Relaxed structures: P21 HfZrO4(001) [ferroelectric hafnia (100)] on Pnma Cd2GeAs4(001)

2 cells of HfZrO4(001) on 1 of Cd2GeAs4(001), with [1-10] along [100]; the film is strained by +3.9% and +1.2% in the plane and −1.5% along its normal. The learned potential PET-MAD placed the film on the substrate, for up to three pairs of terminations. DFT then relaxed up to 6 Å on each side of the interface, with the rest of the substrate held and the rest of the film rigid, and the same atoms of each slab alone.

The interface (32 As, 16 Cd, 8 Ge, 16 Hf, 64 O and 16 Zr atoms), relaxed in r2SCAN+rVV10:
152
Lattice="7.2303 0 0 0 7.4164 0 0 0 60.48" pbc="T T F"
As 0.278 3.783 7.504
As 0.272 7.347 7.501
Cd 2.626 0.001 8.637
Cd 2.626 3.703 8.647
Ge 6.765 1.857 8.809
As 6.484 5.564 8.848
As 4.38 1.853 9.382
As 2.921 5.564 10.553
As 0.808 1.851 10.928
Ge 0.538 5.564 10.96
Cd 4.308 0.211 11.582
Cd 4.314 3.505 11.58
As 6.898 0.083 12.157
As 6.901 3.625 12.154
As 3.29 0.098 14.035
As 3.29 3.61 14.035
Cd 0.666 0.19 14.608
Cd 0.666 3.518 14.608
Ge 4.191 5.562 15.211
As 4.443 1.854 15.282
As 6.555 5.562 15.75
As 0.675 1.854 16.776
As 2.787 5.562 17.244
Ge 3.039 1.854 17.315
Cd 6.564 3.898 17.919
Cd 6.564 7.226 17.919
As 3.94 3.806 18.491
As 3.94 7.318 18.491
As 0.325 3.806 20.4
As 0.325 7.318 20.4
Cd 2.949 3.898 20.973
Cd 2.949 7.226 20.973
Ge 6.654 1.854 21.576
As 6.402 5.562 21.647
As 4.29 1.854 22.115
As 2.94 5.562 23.141
As 0.828 1.854 23.609
Ge 0.576 5.562 23.68
Cd 4.281 0.19 24.284
Cd 4.281 3.518 24.284
As 6.905 0.098 24.856
As 6.905 3.61 24.856
As 3.255 3.664 26.739
As 3.289 0.162 26.751
Cd 0.672 0.285 27.327
Cd 0.647 3.466 27.353
Ge 4.169 5.614 27.921
As 4.422 1.933 27.987
As 6.571 5.602 28.347
As 0.722 1.752 29.635
As 2.802 5.65 29.985
Ge 3.095 1.955 30.062
Cd 6.385 3.736 30.288
Cd 6.51 7.091 30.644
As 3.988 0.011 31.165
As 3.992 3.911 31.24
O 6.144 6.069 32.774
O 1.77 2.16 32.923
O 5.552 2.058 32.967
O 2.233 5.782 33.121
Hf 4.21 5.982 33.709
Hf 3.602 2.267 33.771
Hf 0.028 2.155 33.932
Hf 0.528 5.919 34.028
O 3.69 0.331 34.552
O 0.068 4.035 34.604
O 4.025 4.138 34.746
O 0.406 0.396 34.93
O 5.737 6.015 35.349
O 2.304 2.299 35.443
O 5.754 2.121 35.654
O 1.826 5.827 35.776
Zr 2.286 0.432 36.336
Zr 5.86 4.145 36.292
Zr 5.974 0.311 36.597
Zr 2.314 4.036 36.602
O 0.383 3.517 37.207
O 4.008 7.218 37.2
O 0.606 0.253 37.625
O 4.211 3.948 37.578
O 2.409 2.082 37.938
O 6.033 5.796 37.903
O 5.787 1.639 38.352
O 2.172 5.347 38.352
Hf 0.548 2.185 38.907
Hf 4.163 5.893 38.907
Hf 4.056 2.31 39.224
Hf 0.44 6.018 39.224
O 3.542 0.259 39.761
O 7.157 3.968 39.761
O 0.373 0.514 40.237
O 3.988 4.223 40.237
O 2.186 2.367 40.443
O 5.801 6.075 40.443
O 5.323 2.125 40.934
O 1.707 5.833 40.934
Zr 2.259 0.466 41.485
Zr 5.874 4.175 41.485
Zr 5.969 0.35 41.792
Zr 2.354 4.059 41.792
O 0.367 3.469 42.363
O 3.982 7.177 42.363
O 0.611 0.261 42.849
O 4.226 3.969 42.849
O 2.425 2.106 43.044
O 6.04 5.814 43.044
O 5.786 1.64 43.521
O 2.171 5.348 43.521
Hf 0.547 2.185 44.076
Hf 4.162 5.894 44.076
Hf 4.055 2.311 44.393
Hf 0.44 6.019 44.393
O 3.541 0.26 44.93
O 7.157 3.968 44.93
O 0.372 0.515 45.406
O 3.988 4.224 45.406
O 2.185 2.368 45.612
O 5.8 6.076 45.612
O 5.322 2.126 46.103
O 1.707 5.834 46.103
Zr 2.258 0.467 46.654
Zr 5.873 4.175 46.654
Zr 5.968 0.351 46.961
Zr 2.353 4.06 46.961
O 0.366 3.47 47.532
O 3.981 7.178 47.532
O 0.595 0.258 47.951
O 4.21 3.966 47.951
O 2.409 2.112 48.312
O 6.025 5.82 48.312
O 5.8 1.715 48.669
O 2.185 5.423 48.669
Hf 0.511 2.195 49.28
Hf 4.127 5.903 49.28
Hf 4.071 2.299 49.568
Hf 0.456 6.007 49.568
O 3.772 0.284 50.178
O 0.157 3.993 50.178
O 0.41 0.468 50.449
O 4.025 4.176 50.449
O 2.276 2.293 51.038
O 5.891 6.001 51.038
O 5.569 2.204 51.264
O 1.954 5.913 51.264
Zr 2.255 0.392 51.962
Zr 5.87 4.1 51.962
Zr 5.947 0.389 52.055
Zr 2.332 4.097 52.055
O 4.044 0.313 52.868
O 0.429 4.021 52.868
O 0.46 0.442 53.018
O 4.075 4.151 53.018

The strained slab of P21 HfZrO4(001) [ferroelectric hafnia (100)] alone (16 Hf, 64 O and 16 Zr atoms), relaxed in r2SCAN+rVV10:
96
Lattice="7.2303 0 0 0 7.4164 0 0 0 33.6" pbc="T T F"
O 5.943 6.05 6.732
O 1.81 2.241 6.769
O 5.447 2.196 6.818
O 2.291 5.831 6.895
Hf 7.21 2.193 7.708
Hf 3.578 2.266 7.677
Hf 4.204 5.96 7.677
Hf 0.506 5.933 7.765
O 3.699 0.365 8.414
O 0.07 4.059 8.426
O 3.991 4.129 8.645
O 0.383 0.4 8.682
O 2.271 2.3 9.333
O 5.727 6.011 9.278
O 5.797 2.136 9.494
O 1.829 5.839 9.562
Zr 2.261 0.429 10.18
Zr 5.886 4.147 10.168
Zr 5.964 0.326 10.443
Zr 2.321 4.058 10.45
O 0.393 3.554 11.073
O 3.994 7.24 11.051
O 4.214 3.965 11.435
O 0.594 0.268 11.458
O 2.402 2.1 11.807
O 6.027 5.818 11.784
O 5.784 1.661 12.208
O 2.169 5.369 12.208
Hf 0.545 2.206 12.763
Hf 4.16 5.914 12.763
Hf 4.053 2.331 13.08
Hf 0.438 6.04 13.08
O 3.54 0.281 13.618
O 7.155 3.989 13.618
O 0.371 0.536 14.094
O 3.986 4.244 14.094
O 2.183 2.388 14.3
O 5.798 6.096 14.3
O 5.32 2.147 14.791
O 1.705 5.855 14.791
Zr 2.256 0.488 15.341
Zr 5.872 4.196 15.341
Zr 5.967 0.372 15.648
Zr 2.352 4.08 15.648
O 0.364 3.49 16.219
O 3.98 7.199 16.219
O 0.609 0.282 16.705
O 4.224 3.991 16.705
O 2.422 2.127 16.9
O 6.037 5.836 16.9
O 5.784 1.661 17.377
O 2.168 5.37 17.377
Hf 0.544 2.207 17.932
Hf 4.159 5.915 17.932
Hf 4.052 2.332 18.249
Hf 0.437 6.041 18.249
O 3.539 0.282 18.787
O 7.154 3.99 18.787
O 0.37 0.537 19.263
O 3.985 4.245 19.263
O 2.182 2.389 19.469
O 5.798 6.097 19.469
O 5.319 2.147 19.96
O 1.704 5.856 19.96
Zr 2.256 0.489 20.511
Zr 5.871 4.197 20.511
Zr 5.966 0.373 20.817
Zr 2.351 4.081 20.817
O 0.364 3.491 21.388
O 3.979 7.2 21.388
O 0.592 0.28 21.807
O 4.207 3.988 21.807
O 2.407 2.134 22.169
O 6.022 5.842 22.169
O 5.798 1.737 22.525
O 2.183 5.445 22.525
Hf 0.509 2.216 23.137
Hf 4.124 5.924 23.137
Hf 4.069 2.32 23.424
Hf 0.453 6.029 23.424
O 3.77 0.306 24.035
O 0.155 4.014 24.035
O 0.408 0.49 24.306
O 4.023 4.198 24.306
O 2.274 2.314 24.894
O 5.889 6.022 24.894
O 5.566 2.226 25.12
O 1.951 5.934 25.12
Zr 2.252 0.413 25.818
Zr 5.868 4.121 25.818
Zr 5.945 0.411 25.911
Zr 2.33 4.119 25.911
O 4.042 0.335 26.724
O 0.427 4.043 26.724
O 0.458 0.464 26.874
O 4.073 4.172 26.874

The interface (32 As, 16 Cd, 8 Ge, 16 Hf, 64 O and 16 Zr atoms), relaxed in r2SCAN+rVV10:
152
Lattice="7.2303 0 0 0 7.4164 0 0 0 60.48" pbc="T T F"
As 0.278 3.783 7.615
As 0.272 7.347 7.612
Cd 2.626 0.001 8.748
Cd 2.626 3.703 8.758
Ge 6.765 1.857 8.921
As 6.484 5.564 8.96
As 4.38 1.853 9.494
As 2.921 5.564 10.664
As 0.808 1.851 11.039
Ge 0.538 5.564 11.071
Cd 4.308 0.211 11.693
Cd 4.314 3.505 11.692
As 6.898 0.083 12.268
As 6.901 3.625 12.266
As 3.29 0.098 14.147
As 3.29 3.61 14.147
Cd 0.666 0.19 14.719
Cd 0.666 3.518 14.719
Ge 4.191 5.562 15.322
As 4.443 1.854 15.393
As 6.555 5.562 15.862
As 0.675 1.854 16.888
Ge 3.039 1.854 17.427
As 2.787 5.562 17.356
Cd 6.564 3.898 18.03
Cd 6.564 7.226 18.03
As 3.94 3.806 18.602
As 3.94 7.318 18.602
As 0.325 3.806 20.512
As 0.325 7.318 20.512
Cd 2.949 3.898 21.084
Cd 2.949 7.226 21.084
Ge 6.654 1.854 21.687
As 6.402 5.562 21.758
As 4.29 1.854 22.227
As 2.94 5.562 23.253
As 0.828 1.854 23.721
Ge 0.576 5.562 23.792
Cd 4.281 0.19 24.395
Cd 4.281 3.518 24.395
As 6.905 0.098 24.968
As 6.905 3.61 24.968
As 3.288 0.234 26.847
As 3.186 3.793 26.82
Cd 0.639 0.112 27.444
Cd 0.59 3.366 27.493
Ge 4.211 5.697 28.005
As 4.318 2.069 28.088
As 6.569 5.454 28.593
As 0.597 1.551 29.722
As 2.817 5.911 30.004
Ge 2.924 2.063 30.117
Cd 6.062 3.283 30.481
Cd 6.996 6.506 31.013
As 4.015 0.229 31.203
As 3.66 4.072 31.293
O 5.63 2.353 32.726
O 1.386 6.055 32.677
O 5.79 5.935 32.936
O 1.757 2.254 32.974
Zr 5.424 0.548 33.636
Zr 1.81 4.245 33.613
Zr 1.844 0.429 33.76
Zr 5.413 4.141 33.828
O 0.071 3.77 34.513
O 3.703 7.41 34.504
O 7.166 0.429 34.717
O 3.518 4.123 34.745
O 5.315 2.211 35.238
O 1.738 5.931 35.234
O 1.944 1.829 35.587
O 5.525 5.557 35.588
Hf 7.196 2.255 36.155
Hf 3.561 5.985 36.199
Hf 3.669 2.337 36.497
Hf 0.064 6.029 36.463
O 4.141 0.338 37.066
O 0.542 4.033 37.051
O 0.118 0.546 37.417
O 3.735 4.264 37.44
O 5.565 2.405 37.766
O 1.939 6.112 37.768
O 2.418 2.17 38.207
O 6.033 5.878 38.207
Zr 5.482 0.511 38.758
Zr 1.867 4.22 38.758
Zr 1.772 0.396 39.065
Zr 5.387 4.104 39.065
O 0.143 3.514 39.636
O 3.759 7.222 39.636
O 7.129 0.306 40.122
O 3.514 4.014 40.122
O 5.316 2.151 40.317
O 1.701 5.859 40.317
O 1.955 1.685 40.794
O 5.57 5.393 40.794
Hf 7.194 2.23 41.349
Hf 3.579 5.939 41.349
Hf 3.686 2.356 41.666
Hf 0.071 6.064 41.666
O 4.199 0.305 42.203
O 0.584 4.013 42.203
O 0.138 0.56 42.679
O 3.753 4.269 42.679
O 5.556 2.413 42.886
O 1.941 6.121 42.886
O 2.419 2.171 43.376
O 6.034 5.879 43.376
Zr 5.483 0.512 43.927
Zr 1.867 4.22 43.927
Zr 1.772 0.396 44.234
Zr 5.388 4.105 44.234
O 0.144 3.515 44.805
O 3.759 7.223 44.805
O 7.13 0.307 45.291
O 3.515 4.015 45.291
O 5.317 2.152 45.486
O 1.702 5.86 45.486
O 1.955 1.686 45.963
O 5.571 5.394 45.963
Hf 7.195 2.231 46.518
Hf 3.58 5.939 46.518
Hf 3.687 2.357 46.835
Hf 0.072 6.065 46.835
O 4.2 0.306 47.372
O 0.585 4.014 47.372
O 0.14 0.533 47.765
O 3.755 4.242 47.765
O 5.554 2.398 48.19
O 1.939 6.107 48.19
O 2.335 2.242 48.509
O 5.95 5.95 48.509
Zr 5.537 0.411 49.181
Zr 1.922 4.12 49.181
Zr 1.78 0.437 49.309
Zr 5.395 4.145 49.309
O 3.706 0.521 50.047
O 0.091 4.229 50.047
O 0.038 0.863 50.271
O 3.653 4.572 50.271
O 5.427 2.98 51.149
O 1.812 6.688 51.149
O 1.921 2.949 51.165
O 5.536 6.657 51.165
Hf 0.071 3.208 51.946
Hf 3.686 6.916 51.946
Hf 3.662 3.28 52.069
Hf 0.047 6.988 52.069
O 3.683 1.304 52.776
O 0.068 5.012 52.776
O 0.045 1.374 52.909
O 3.661 5.082 52.909

The strained slab of P21 HfZrO4(001) [ferroelectric hafnia (100)] alone (16 Hf, 64 O and 16 Zr atoms), relaxed in r2SCAN+rVV10:
96
Lattice="7.2303 0 0 0 7.4164 0 0 0 33.6" pbc="T T F"
O 5.471 1.495 6.726
O 1.655 5.987 6.73
O 5.47 5.234 6.787
O 2.023 2.232 6.853
Zr 5.379 3.312 7.583
Zr 1.811 4.213 7.642
Zr 5.527 7.043 7.64
Zr 1.849 0.444 7.708
O 0.035 3.515 8.36
O 3.665 7.227 8.379
O 0.021 0.184 8.699
O 3.603 3.875 8.652
O 5.369 2.127 9.312
O 1.754 5.644 9.29
O 1.935 1.744 9.539
O 5.544 5.801 9.494
Hf 7.217 2.239 10.165
Hf 3.586 5.963 10.167
Hf 3.668 2.333 10.449
Hf 0.086 6.063 10.452
O 4.074 0.323 11.035
O 0.471 4.008 11.021
O 0.109 0.547 11.417
O 3.733 4.259 11.393
O 5.517 2.382 11.774
O 1.908 6.103 11.757
O 2.391 2.165 12.181
O 6.006 5.873 12.181
Zr 5.454 0.506 12.732
Zr 1.839 4.214 12.732
Zr 1.744 0.39 13.039
Zr 5.359 4.098 13.039
O 0.116 3.509 13.61
O 3.731 7.217 13.61
O 7.102 0.3 14.096
O 3.487 4.009 14.096
O 5.289 2.145 14.291
O 1.674 5.854 14.291
O 1.927 1.679 14.768
O 5.543 5.388 14.768
Hf 7.167 2.225 15.323
Hf 3.552 5.933 15.323
Hf 3.659 2.35 15.64
Hf 0.044 6.059 15.64
O 4.172 0.3 16.177
O 0.557 4.008 16.177
O 0.111 0.555 16.653
O 3.726 4.263 16.653
O 5.529 2.407 16.86
O 1.913 6.115 16.86
O 2.392 2.166 17.35
O 6.007 5.874 17.35
Zr 5.455 0.507 17.901
Zr 1.84 4.215 17.901
Zr 1.745 0.391 18.208
Zr 5.36 4.099 18.208
O 0.117 3.509 18.779
O 3.732 7.218 18.779
O 7.103 0.301 19.265
O 3.488 4.01 19.265
O 5.29 2.146 19.46
O 1.674 5.854 19.46
O 1.928 1.68 19.937
O 5.543 5.388 19.937
Hf 7.168 2.226 20.492
Hf 3.552 5.934 20.492
Hf 3.66 2.351 20.809
Hf 0.044 6.059 20.809
O 4.173 0.301 21.346
O 0.558 4.009 21.346
O 0.113 0.528 21.739
O 3.728 4.236 21.739
O 5.527 2.393 22.164
O 1.912 6.101 22.164
O 2.308 2.236 22.483
O 5.923 5.944 22.483
Zr 5.51 0.406 23.154
Zr 1.895 4.114 23.154
Zr 1.753 0.432 23.283
Zr 5.368 4.14 23.283
O 3.679 0.515 24.021
O 0.064 4.223 24.021
O 0.01 0.858 24.245
O 3.625 4.566 24.245
O 1.894 2.944 25.139
O 5.4 2.975 25.123
O 1.785 6.683 25.123
O 5.509 6.652 25.139
Hf 0.044 3.202 25.92
Hf 3.659 6.911 25.92
Hf 3.635 3.274 26.043
Hf 0.019 6.982 26.043
O 3.655 1.299 26.75
O 0.04 5.007 26.75
O 0.018 1.369 26.883
O 3.633 5.077 26.883
